Relaxed structures from a DFT study of Cd on Mg's site in MgO (Fm-3m)

They can include metastable forms and reference structures, such as a clean host or a free molecule. Learned potentials proposed many of the starting structures, and made any amorphous part.

A periodic cell (CdMg79O80, charge +1, net moment 1 μB), relaxed in HSE06:
160
Lattice="4.2019 8.4039 -8.4039 8.4039 8.4039 4.2019 8.4039 -8.4039 4.2019" pbc="T T T"
Mg 4.2 6.266 -6.266
O 6.296 6.312 -6.311
Mg 6.357 8.404 -6.289
O 8.423 8.404 -6.292
O 8.383 2.113 -4.203
Mg 10.449 2.116 -4.202
O 2.101 4.202 -4.202
Mg 4.2 4.197 -4.194
O 6.296 4.21 -4.204
Mg 8.393 4.209 -4.203
O 10.507 4.201 -4.202
O 4.199 6.308 -4.2
Mg 6.305 6.304 -4.198
O 8.402 6.303 -4.204
Mg 10.502 6.309 -4.202
O 6.298 8.404 -4.204
Mg 8.413 8.404 -4.199
O 10.508 8.404 -4.199
O 8.402 10.505 -4.204
Mg 10.502 10.5 -4.202
O 10.507 12.608 -4.202
Mg 6.303 0 -2.101
O 8.385 0 -2.092
Mg 10.449 0.001 -2.087
O 12.604 0.001 -2.053
O 2.095 2.094 -2.093
Mg 4.215 2.105 -2.102
O 6.303 2.107 -2.101
Mg 8.391 2.105 -2.1
O 10.51 2.094 -2.109
Mg 12.604 2.139 -2.064
O 14.7 2.093 -2.109
O 4.201 4.204 -2.099
Mg 6.303 4.206 -2.101
O 8.404 4.204 -2.102
Mg 10.5 4.207 -2.101
O 12.603 4.203 -2.104
Mg 14.708 4.206 -2.101
O 6.303 6.307 -2.101
Mg 8.404 6.299 -2.108
O 10.504 6.304 -2.102
Mg 12.605 6.309 -2.098
O 14.7 6.301 -2.103
Mg 16.794 6.3 -2.103
Mg 6.302 8.404 -2.101
O 8.404 8.404 -2.109
Mg 10.511 8.404 -2.107
O 12.604 8.404 -2.1
Mg 14.698 8.404 -2.107
Mg 8.404 10.509 -2.108
O 10.504 10.505 -2.102
Mg 12.605 10.499 -2.098
O 14.7 10.508 -2.103
Mg 16.794 10.508 -2.103
Mg 10.5 12.602 -2.101
O 12.603 12.605 -2.104
Mg 14.708 12.603 -2.101
Mg 8.406 8.404 -0.054
Mg 6.31 -2.107 0.001
O 8.406 -2.102 -0.001
Mg 10.499 -2.101 0.005
Cd 0 0.001 0
O 2.227 0.001 0
Mg 4.251 0 0.002
O 6.31 0 0.004
Mg 8.395 0 0.005
O 10.506 0.001 -0.001
Mg 2.156 2.116 0
O 4.222 2.113 0.001
Mg 6.31 2.108 0.001
O 8.406 2.103 -0.001
Mg 10.499 2.102 0.005
O 12.603 2.097 0.002
Mg 14.709 2.101 0.004
Mg 4.212 4.208 0.001
O 6.309 4.21 0.003
Mg 8.405 4.197 -0.007
O 10.504 4.202 0
Mg 12.604 4.208 0.008
O 14.7 4.195 -0.002
Mg 16.797 4.196 -0.001
Mg 6.3 6.304 -0.003
O 8.406 6.308 -0.002
Mg 10.51 6.303 -0.005
O 12.603 6.302 0.001
Mg 14.699 6.297 -0.001
O 16.787 6.292 -0.001
Mg 18.853 6.288 0
O 10.503 8.404 0.001
Mg 12.614 8.404 -0.005
O 14.699 8.404 -0.004
Mg 16.758 8.404 -0.002
O 18.781 8.404 0
Mg 10.51 10.506 -0.005
O 12.603 10.507 0.001
Mg 14.699 10.512 -0.001
Mg 12.602 0.001 0.054
O 4.202 -4.201 2.101
Mg 6.3 -4.198 2.101
O 8.406 -4.2 2.104
Mg 10.509 -4.197 2.101
Mg 4.215 -2.103 2.104
O 6.309 -2.103 2.103
Mg 8.404 -2.094 2.098
O 10.505 -2.1 2.102
Mg 12.605 -2.105 2.108
Mg 6.31 0 2.107
O 8.405 0 2.1
Mg 10.498 0 2.107
O 12.605 0 2.109
Mg 4.215 2.104 2.104
O 6.309 2.104 2.103
Mg 8.404 2.095 2.098
O 10.505 2.101 2.102
Mg 12.605 2.105 2.108
O 14.706 2.098 2.101
O 4.202 4.202 2.101
Mg 6.3 4.199 2.101
O 8.406 4.201 2.104
Mg 10.509 4.198 2.101
O 12.604 4.201 2.103
Mg 14.706 4.199 2.101
O 16.808 4.201 2.099
O 6.309 6.312 2.109
Mg 8.405 6.266 2.064
O 10.499 6.311 2.109
Mg 12.618 6.3 2.1
O 14.706 6.298 2.101
Mg 16.794 6.3 2.102
O 18.913 6.311 2.093
O 8.404 8.404 2.053
Mg 10.56 8.404 2.087
O 12.624 8.404 2.092
O 8.403 -6.255 4.202
O 10.502 -4.203 4.202
Mg 8.403 -4.147 4.202
O 8.403 -2.094 4.202
Mg 10.507 -2.095 4.202
O 12.607 -2.1 4.204
Mg 8.403 0 4.202
O 10.501 0 4.2
Mg 12.596 0 4.199
O 14.711 0 4.204
O 8.403 2.095 4.202
Mg 10.507 2.096 4.202
O 12.607 2.101 4.204
Mg 14.704 2.101 4.198
O 16.809 2.097 4.2
Mg 8.403 4.148 4.202
O 10.502 4.204 4.202
Mg 12.615 4.196 4.203
O 14.713 4.195 4.205
Mg 16.809 4.208 4.195
O 8.403 6.256 4.202
Mg 10.559 6.288 4.202
O 12.626 6.292 4.203
O 12.586 0 6.292
Mg 14.652 0.001 6.289
O 14.713 2.093 6.311
Mg 16.808 2.139 6.266

A periodic cell (CdMg79O80), relaxed in HSE06:
160
Lattice="4.2019 8.4039 -8.4039 8.4039 8.4039 4.2019 8.4039 -8.4039 4.2019" pbc="T T T"
Mg 4.201 6.283 -6.283
O 6.299 6.305 -6.305
Mg 6.321 8.404 -6.283
O 8.415 8.404 -6.291
O 8.39 2.112 -4.203
Mg 10.484 2.122 -4.202
O 2.1 4.202 -4.202
Mg 4.2 4.198 -4.196
O 6.3 4.205 -4.202
Mg 8.398 4.207 -4.203
O 10.494 4.216 -4.202
O 4.2 6.293 -4.189
Mg 6.3 6.303 -4.197
O 8.4 6.304 -4.202
Mg 10.5 6.307 -4.202
O 6.311 8.404 -4.189
Mg 8.406 8.404 -4.197
O 10.506 8.404 -4.199
O 8.4 10.504 -4.202
Mg 10.5 10.502 -4.202
O 10.494 12.593 -4.202
Mg 6.302 0 -2.101
O 8.39 0 -2.093
Mg 10.484 0 -2.082
O 2.098 2.099 -2.098
Mg 4.206 2.101 -2.099
O 6.302 2.103 -2.101
Mg 8.399 2.101 -2.103
O 10.506 2.099 -2.104
Mg 12.605 2.122 -2.081
O 14.703 2.099 -2.103
O 4.201 4.2 -2.099
Mg 6.302 4.202 -2.101
O 8.403 4.2 -2.103
Mg 10.504 4.207 -2.101
O 12.605 4.216 -2.09
Mg 14.706 4.207 -2.101
O 6.302 6.302 -2.101
Mg 8.403 6.299 -2.104
O 10.505 6.305 -2.103
Mg 12.605 6.307 -2.097
O 14.704 6.305 -2.101
Mg 16.803 6.303 -2.102
Mg 6.302 8.404 -2.101
O 8.406 8.404 -2.104
Mg 10.509 8.404 -2.103
O 12.608 8.404 -2.103
Mg 14.704 8.404 -2.106
Mg 8.403 10.51 -2.104
O 10.505 10.504 -2.103
Mg 12.605 10.502 -2.097
O 14.704 10.504 -2.101
Mg 16.803 10.505 -2.102
Mg 10.504 12.602 -2.101
O 12.605 12.593 -2.09
Mg 14.706 12.602 -2.101
O 12.604 0 -1.98
Mg 6.306 -2.105 0
O 8.403 -2.099 -0.003
Mg 10.504 -2.101 0.004
Cd -0.001 0 0
O 2.222 0 0.001
Mg 4.235 0 0.002
O 6.306 0 0.003
Mg 8.398 0 0.003
O 10.492 0 0.012
Mg 12.603 0 0.034
Mg 2.12 2.122 0.001
O 4.214 2.112 0.002
Mg 6.306 2.106 0
O 8.403 2.1 -0.003
Mg 10.504 2.101 0.004
O 12.604 2.112 0.013
Mg 14.704 2.101 0.005
Mg 4.207 4.207 0.001
O 6.304 4.205 0
Mg 8.404 4.198 -0.006
O 10.504 4.202 0
Mg 12.604 4.207 0.006
O 14.704 4.2 0
Mg 16.802 4.198 -0.001
Mg 6.304 6.303 -0.004
O 8.405 6.293 -0.013
Mg 10.505 6.303 -0.004
O 12.605 6.304 0.003
Mg 14.703 6.299 0
O 16.794 6.293 -0.001
Mg 18.888 6.283 -0.001
Mg 8.406 8.404 -0.034
O 10.516 8.404 -0.012
Mg 12.61 8.404 -0.003
O 14.703 8.404 -0.003
Mg 16.773 8.404 -0.002
O 18.787 8.404 -0.001
Mg 10.505 10.505 -0.004
O 12.605 10.504 0.003
Mg 14.703 10.51 0
O 8.404 8.404 1.98
O 4.201 -4.202 2.101
Mg 6.303 -4.197 2.101
O 8.404 -4.188 2.09
Mg 10.504 -4.197 2.101
Mg 4.205 -2.101 2.102
O 6.304 -2.099 2.101
Mg 8.403 -2.097 2.097
O 10.504 -2.099 2.103
Mg 12.605 -2.105 2.104
Mg 6.305 0 2.106
O 8.4 0 2.103
Mg 10.499 0 2.103
O 12.602 0 2.104
Mg 4.205 2.101 2.102
O 6.304 2.1 2.101
Mg 8.403 2.098 2.097
O 10.504 2.1 2.103
Mg 12.605 2.106 2.104
O 14.706 2.103 2.101
O 4.201 4.202 2.101
Mg 6.303 4.198 2.101
O 8.404 4.189 2.09
Mg 10.504 4.198 2.101
O 12.605 4.205 2.103
Mg 14.706 4.202 2.101
O 16.807 4.205 2.099
O 6.305 6.305 2.103
Mg 8.404 6.283 2.081
O 10.502 6.305 2.104
Mg 12.61 6.303 2.103
O 14.706 6.302 2.101
Mg 16.803 6.303 2.099
O 18.91 6.305 2.098
Mg 10.525 8.404 2.082
O 12.618 8.404 2.093
O 8.403 -6.181 4.202
Mg 8.403 -4.167 4.202
O 10.515 -4.188 4.202
O 8.403 -2.094 4.202
Mg 10.508 -2.097 4.202
O 12.608 -2.099 4.202
Mg 8.403 0 4.202
O 10.502 0 4.199
Mg 12.602 0 4.197
O 14.698 0 4.189
O 8.403 2.095 4.202
Mg 10.508 2.098 4.202
O 12.608 2.1 4.202
Mg 14.708 2.101 4.197
O 16.809 2.112 4.189
Mg 8.403 4.167 4.202
O 10.515 4.189 4.202
Mg 12.611 4.198 4.203
O 14.708 4.2 4.202
Mg 16.808 4.207 4.196
O 8.403 6.181 4.202
Mg 10.524 6.283 4.202
O 12.618 6.293 4.203
O 12.593 0 6.291
Mg 14.687 0 6.283
O 14.709 2.099 6.305
Mg 16.808 2.122 6.283

A periodic cell (CdMg79O80, charge +1, net moment 1 μB), relaxed in DD-r2SCAN (33.3% exact exchange):
160
Lattice="4.1658 8.3316 -8.3316 8.3316 8.3316 4.1658 8.3316 -8.3316 4.1658" pbc="T T T"
O 6.242 6.258 -6.257
Mg 4.164 6.211 -6.211
Mg 6.304 8.332 -6.234
O 8.352 8.332 -6.237
O 8.31 2.095 -4.167
Mg 10.357 2.098 -4.166
O 2.082 4.166 -4.165
Mg 4.164 4.161 -4.158
O 6.241 4.174 -4.168
Mg 8.321 4.172 -4.166
O 10.416 4.164 -4.166
Mg 6.251 6.249 -4.162
O 8.33 6.249 -4.167
O 4.163 6.254 -4.164
Mg 10.412 6.254 -4.165
O 6.244 8.332 -4.168
Mg 8.34 8.332 -4.162
O 10.417 8.332 -4.163
O 8.33 10.414 -4.167
Mg 10.412 10.409 -4.165
O 10.416 12.5 -4.166
Mg 6.248 0 -2.082
O 8.312 0 -2.074
Mg 10.357 0 -2.069
O 2.077 2.075 -2.074
Mg 4.179 2.087 -2.083
O 6.248 2.088 -2.082
Mg 8.318 2.087 -2.081
O 10.419 2.075 -2.091
O 14.573 2.074 -2.091
O 4.164 4.167 -2.081
Mg 6.248 4.169 -2.082
O 8.332 4.167 -2.084
Mg 10.409 4.171 -2.083
O 12.495 4.166 -2.086
Mg 14.582 4.169 -2.082
Mg 8.332 6.245 -2.089
O 10.414 6.249 -2.083
O 14.573 6.246 -2.085
Mg 16.649 6.246 -2.085
O 6.248 6.252 -2.082
Mg 12.496 6.254 -2.079
Mg 6.248 8.332 -2.082
O 8.332 8.332 -2.09
Mg 10.42 8.332 -2.088
O 12.495 8.332 -2.081
Mg 14.571 8.332 -2.088
Mg 8.332 10.418 -2.089
O 10.414 10.414 -2.083
Mg 12.496 10.409 -2.079
O 14.573 10.417 -2.085
Mg 16.649 10.417 -2.085
Mg 10.409 12.493 -2.083
O 12.495 12.497 -2.086
Mg 14.582 12.494 -2.082
O 12.496 0 -2.043
Mg 12.496 2.12 -2.045
Mg 8.334 8.332 -0.051
Mg 6.256 -2.089 0.002
O 8.334 -2.085 -0.001
Mg 10.409 -2.083 0.005
Cd 0 0 0
O 2.211 0 0.001
Mg 4.216 0 0.003
O 6.257 0 0.004
Mg 8.323 0 0.006
O 10.416 0 -0.002
Mg 2.139 2.098 0.001
O 4.186 2.095 0.002
Mg 6.256 2.089 0.002
O 8.334 2.085 -0.001
Mg 10.409 2.083 0.005
O 12.495 2.078 0.002
Mg 14.582 2.082 0.004
Mg 4.175 4.172 0.002
O 6.255 4.174 0.003
Mg 8.332 4.161 -0.007
O 10.414 4.166 0
Mg 12.496 4.171 0.008
O 14.573 4.158 -0.002
Mg 16.653 4.16 -0.001
Mg 6.246 6.249 -0.003
Mg 10.419 6.248 -0.004
O 12.494 6.247 0.002
Mg 14.572 6.242 -0.001
O 16.642 6.237 -0.001
Mg 18.689 6.234 0
O 8.333 6.254 -0.001
O 10.412 8.332 0.003
Mg 12.505 8.332 -0.005
O 14.571 8.332 -0.003
Mg 16.612 8.332 -0.002
O 18.617 8.332 0
Mg 10.419 10.415 -0.004
O 12.494 10.416 0.002
Mg 14.572 10.421 -0.001
Mg 12.494 0 0.052
Mg 8.332 6.211 2.046
O 8.332 8.332 2.044
O 4.165 -4.166 2.083
Mg 6.246 -4.163 2.083
O 8.333 -4.165 2.087
Mg 10.419 -4.161 2.084
Mg 4.179 -2.086 2.086
O 6.255 -2.086 2.086
Mg 8.332 -2.077 2.08
O 10.414 -2.083 2.084
Mg 12.496 -2.087 2.09
Mg 6.257 0 2.089
O 8.333 0 2.082
Mg 10.408 0 2.089
O 12.496 0 2.091
Mg 4.179 2.086 2.086
O 6.255 2.086 2.086
Mg 8.332 2.077 2.08
O 10.414 2.083 2.084
Mg 12.496 2.087 2.09
O 14.58 2.08 2.083
O 4.165 4.166 2.083
Mg 6.246 4.163 2.083
O 8.333 4.166 2.087
Mg 10.419 4.161 2.084
O 12.496 4.165 2.085
Mg 14.58 4.163 2.083
O 16.664 4.165 2.082
Mg 12.51 6.245 2.083
O 14.58 6.243 2.083
Mg 16.649 6.245 2.084
O 6.255 6.257 2.092
O 10.409 6.256 2.092
O 18.751 6.256 2.075
Mg 10.471 8.332 2.07
O 12.516 8.332 2.075
O 8.331 -6.209 4.166
O 10.412 -4.168 4.167
Mg 8.331 -4.114 4.166
O 8.331 -2.077 4.166
Mg 10.416 -2.078 4.166
O 12.498 -2.083 4.168
Mg 8.331 0 4.166
O 10.411 0 4.164
Mg 12.488 0 4.163
O 14.584 0 4.169
O 8.331 2.077 4.166
Mg 10.416 2.078 4.166
O 12.498 2.083 4.168
Mg 14.577 2.082 4.163
O 16.665 2.078 4.165
Mg 8.331 4.114 4.166
O 10.412 4.168 4.167
Mg 12.507 4.16 4.167
O 14.587 4.158 4.169
Mg 16.664 4.171 4.159
O 8.331 6.209 4.166
Mg 10.471 6.234 4.167
O 12.518 6.237 4.168
O 12.476 0 6.238
Mg 14.524 0 6.235
Mg 16.664 2.12 6.212
O 14.586 2.074 6.258

A periodic cell (CdMg79O80), relaxed in DD-r2SCAN (33.3% exact exchange):
160
Lattice="4.1658 8.3316 -8.3316 8.3316 8.3316 4.1658 8.3316 -8.3316 4.1658" pbc="T T T"
O 6.245 6.251 -6.25
Mg 4.165 6.228 -6.228
Mg 6.267 8.332 -6.228
O 8.343 8.332 -6.236
O 8.318 2.093 -4.167
Mg 10.394 2.104 -4.166
O 2.082 4.166 -4.165
Mg 4.164 4.161 -4.16
O 6.246 4.168 -4.165
Mg 8.325 4.171 -4.166
O 10.403 4.179 -4.166
O 4.164 6.238 -4.152
Mg 6.246 6.249 -4.161
O 8.328 6.25 -4.166
Mg 10.41 6.252 -4.165
O 6.256 8.332 -4.152
Mg 8.334 8.332 -4.16
O 10.416 8.332 -4.163
O 8.328 10.413 -4.166
Mg 10.41 10.411 -4.165
O 10.403 12.484 -4.166
Mg 6.248 0 -2.082
O 8.318 0 -2.074
Mg 10.393 0 -2.063
O 2.08 2.081 -2.08
Mg 4.17 2.083 -2.081
O 6.248 2.085 -2.082
Mg 8.326 2.083 -2.084
O 10.416 2.081 -2.085
Mg 12.496 2.104 -2.062
O 14.577 2.081 -2.085
O 4.165 4.164 -2.08
Mg 6.248 4.166 -2.082
O 8.331 4.163 -2.085
Mg 10.414 4.17 -2.083
O 12.496 4.179 -2.072
Mg 14.579 4.17 -2.082
O 6.248 6.247 -2.082
Mg 8.331 6.244 -2.086
Mg 16.658 6.249 -2.083
O 10.414 6.25 -2.084
Mg 12.497 6.252 -2.079
O 14.578 6.25 -2.083
Mg 6.248 8.332 -2.082
O 8.334 8.332 -2.086
Mg 10.419 8.332 -2.085
O 12.5 8.332 -2.084
Mg 14.577 8.332 -2.088
Mg 8.331 10.419 -2.086
O 10.414 10.413 -2.084
Mg 12.497 10.411 -2.079
O 14.578 10.413 -2.083
Mg 16.658 10.415 -2.083
Mg 10.414 12.493 -2.083
O 12.496 12.484 -2.072
Mg 14.579 12.493 -2.082
O 12.496 0 -1.963
Mg 6.252 -2.087 0.001
O 8.331 -2.082 -0.003
Mg 10.413 -2.083 0.005
Cd -0.001 0 0
O 2.202 0 0.001
Mg 4.199 0 0.003
O 6.252 0 0.003
Mg 8.326 0 0.003
O 10.402 0 0.013
Mg 12.495 0 0.034
Mg 2.102 2.104 0.001
O 4.178 2.093 0.002
Mg 6.252 2.087 0.001
O 8.331 2.082 -0.002
Mg 10.413 2.083 0.005
O 12.495 2.093 0.014
Mg 14.578 2.083 0.005
Mg 4.171 4.171 0.002
O 6.25 4.168 0.001
Mg 8.332 4.161 -0.005
O 10.414 4.166 0
Mg 12.496 4.17 0.006
O 14.578 4.163 0
Mg 16.657 4.161 -0.001
Mg 6.25 6.249 -0.004
O 8.332 6.238 -0.013
Mg 10.414 6.249 -0.004
O 12.497 6.25 0.003
Mg 14.576 6.244 0
O 16.649 6.238 -0.001
Mg 18.725 6.228 0
Mg 8.333 8.332 -0.033
O 10.426 8.332 -0.012
Mg 12.502 8.332 -0.003
O 14.576 8.332 -0.002
Mg 16.629 8.332 -0.002
O 18.625 8.332 0
Mg 10.414 10.415 -0.004
O 12.497 10.413 0.003
Mg 14.576 10.419 0
O 8.332 8.332 1.963
O 4.165 -4.166 2.083
Mg 6.249 -4.161 2.083
O 8.331 -4.152 2.073
Mg 10.414 -4.161 2.084
Mg 4.169 -2.083 2.084
O 6.25 -2.081 2.084
Mg 8.331 -2.079 2.08
O 10.414 -2.081 2.085
Mg 12.497 -2.087 2.087
Mg 6.251 0 2.088
O 8.328 0 2.085
Mg 10.409 0 2.086
O 12.494 0 2.087
Mg 4.169 2.083 2.084
O 6.25 2.081 2.084
Mg 8.331 2.079 2.08
O 10.413 2.081 2.085
Mg 12.497 2.087 2.087
O 14.58 2.085 2.083
O 4.165 4.166 2.083
Mg 6.249 4.161 2.083
O 8.331 4.152 2.073
Mg 10.414 4.161 2.084
O 12.497 4.168 2.085
Mg 14.58 4.166 2.083
O 16.663 4.168 2.081
Mg 8.331 6.228 2.063
Mg 12.501 6.249 2.085
O 14.58 6.247 2.083
Mg 16.658 6.249 2.082
O 6.251 6.251 2.085
O 10.412 6.251 2.086
O 18.748 6.251 2.081
Mg 10.434 8.332 2.064
O 12.51 8.332 2.075
O 8.331 -6.128 4.166
O 10.424 -4.152 4.167
Mg 8.331 -4.131 4.166
O 8.331 -2.076 4.166
Mg 10.418 -2.079 4.166
O 12.5 -2.082 4.166
Mg 8.331 0 4.166
O 10.412 0 4.163
Mg 12.494 0 4.161
O 14.571 0 4.153
O 8.331 2.076 4.166
Mg 10.418 2.079 4.166
O 12.5 2.082 4.166
Mg 14.581 2.083 4.162
O 16.664 2.093 4.153
Mg 8.331 4.131 4.166
O 10.424 4.152 4.167
Mg 12.502 4.161 4.167
O 14.582 4.163 4.166
Mg 16.664 4.17 4.161
O 8.331 6.128 4.166
Mg 10.434 6.228 4.167
O 12.51 6.238 4.168
O 12.484 0 6.237
Mg 14.56 0 6.229
Mg 16.663 2.104 6.229
O 14.582 2.081 6.251

A periodic cell (CdMg79O80, charge +1, net moment 1 μB), relaxed in r2SCAN:
160
Lattice="4.2038 8.4076 -8.4076 8.4076 8.4076 4.2038 8.4076 -8.4076 4.2038" pbc="T T T"
O 8.406 4.204 -6.305
Mg 4.202 6.273 -6.271
O 6.298 6.313 -6.311
Mg 6.351 8.408 -6.289
O 8.424 8.408 -6.294
Cd 12.61 0 -4.203
O 8.389 2.113 -4.204
Mg 10.461 2.118 -4.203
O 12.61 2.173 -4.203
Mg 4.202 4.198 -4.195
O 6.299 4.21 -4.205
Mg 8.397 4.209 -4.204
O 10.509 4.206 -4.203
Mg 12.61 4.255 -4.203
O 4.201 6.308 -4.197
Mg 6.306 6.305 -4.199
O 8.405 6.306 -4.205
Mg 10.506 6.312 -4.204
O 12.61 6.313 -4.203
O 6.303 8.408 -4.202
Mg 8.415 8.408 -4.201
O 10.512 8.408 -4.201
Mg 12.61 8.408 -4.203
O 8.405 10.509 -4.205
Mg 10.506 10.503 -4.204
O 12.61 10.502 -4.203
O 10.509 12.61 -4.203
Mg 12.61 12.56 -4.203
O 12.61 14.643 -4.203
Mg 6.305 0 -2.101
O 8.39 0 -2.093
Mg 10.461 0 -2.086
O 2.096 2.096 -2.094
Mg 4.214 2.105 -2.101
O 6.305 2.106 -2.101
Mg 8.395 2.105 -2.101
O 10.513 2.096 -2.108
Mg 12.609 2.135 -2.067
O 14.706 2.095 -2.108
O 4.202 4.205 -2.099
Mg 6.305 4.206 -2.101
O 8.408 4.205 -2.103
Mg 10.504 4.209 -2.1
O 12.608 4.208 -2.102
Mg 14.714 4.208 -2.1
O 16.814 4.204 -2.101
O 6.305 6.309 -2.101
Mg 8.407 6.302 -2.109
O 10.508 6.307 -2.102
Mg 12.61 6.312 -2.097
O 14.707 6.304 -2.103
Mg 16.803 6.303 -2.103
O 8.407 8.408 -2.109
Mg 10.514 8.408 -2.108
O 12.609 8.408 -2.1
Mg 14.706 8.408 -2.106
Mg 8.407 10.514 -2.109
O 10.508 10.509 -2.102
Mg 12.61 10.503 -2.097
O 14.707 10.511 -2.103
Mg 16.803 10.512 -2.103
Mg 10.504 12.607 -2.1
O 12.608 12.608 -2.102
Mg 14.714 12.608 -2.1
O 12.609 0 -2.028
O 10.508 -4.204 0.001
Mg 6.311 -2.107 0.002
O 8.409 -2.103 0
Mg 10.504 -2.103 0.006
O 2.224 0 0.001
Mg 4.249 0 0.003
O 6.312 0 0.004
Mg 8.398 0 0.005
O 10.508 0 0.003
Mg 2.148 2.118 0.001
O 4.22 2.113 0.002
Mg 6.311 2.108 0.002
O 8.409 2.103 0
Mg 10.504 2.103 0.006
O 12.608 2.1 0.006
Mg 14.714 2.103 0.005
Mg 4.212 4.209 0.002
O 6.31 4.21 0.003
Mg 8.408 4.198 -0.006
O 10.508 4.204 0.001
Mg 12.609 4.209 0.009
O 14.706 4.198 -0.001
Mg 16.804 4.199 0
Mg 6.303 6.305 -0.003
O 8.408 6.308 -0.004
Mg 10.513 6.304 -0.004
O 12.608 6.305 0.002
Mg 14.706 6.3 0
O 16.796 6.295 0
Mg 18.869 6.29 0.001
Mg 8.409 8.408 -0.049
O 10.509 8.408 -0.001
Mg 12.618 8.408 -0.003
O 14.705 8.408 -0.002
Mg 16.768 8.408 -0.001
O 18.793 8.408 0.001
Mg 10.513 10.511 -0.004
O 12.608 10.511 0.002
Mg 14.706 10.515 0
Mg 12.608 0 0.051
O 8.408 8.408 2.031
Mg 6.303 -4.2 2.102
O 8.408 -4.2 2.104
Mg 10.512 -4.199 2.102
Mg 4.214 -2.104 2.105
O 6.31 -2.104 2.105
Mg 8.407 -2.095 2.1
O 10.509 -2.101 2.104
Mg 12.61 -2.106 2.111
Mg 6.311 0 2.108
O 8.408 0 2.102
Mg 10.503 0 2.11
O 12.61 0 2.111
Mg 14.712 0 2.103
Mg 4.214 2.104 2.105
O 6.31 2.104 2.105
Mg 8.407 2.096 2.1
O 10.509 2.101 2.104
Mg 12.61 2.106 2.111
O 14.712 2.099 2.103
Mg 6.303 4.2 2.102
O 8.408 4.2 2.104
Mg 10.512 4.199 2.102
O 12.609 4.203 2.105
Mg 14.712 4.202 2.103
O 16.815 4.203 2.101
O 6.311 6.313 2.11
Mg 8.408 6.273 2.069
O 10.503 6.312 2.11
Mg 12.622 6.303 2.103
O 14.712 6.302 2.103
Mg 16.803 6.303 2.103
O 18.921 6.312 2.096
Mg 10.556 8.408 2.088
O 12.626 8.408 2.095
O 10.508 -4.202 4.205
Mg 10.511 -2.096 4.206
O 12.611 -2.102 4.207
O 10.505 0 4.203
Mg 12.602 0 4.203
O 14.714 0 4.204
Mg 10.511 2.096 4.206
O 12.611 2.102 4.207
Mg 14.71 2.103 4.201
O 16.816 2.1 4.199
O 10.508 4.202 4.205
Mg 12.62 4.199 4.206
O 14.718 4.198 4.207
Mg 16.815 4.209 4.197
Mg 10.556 6.29 4.205
O 12.628 6.295 4.206
O 12.593 0 6.296
Mg 14.666 0 6.291
O 14.719 2.095 6.313
Mg 16.815 2.135 6.273
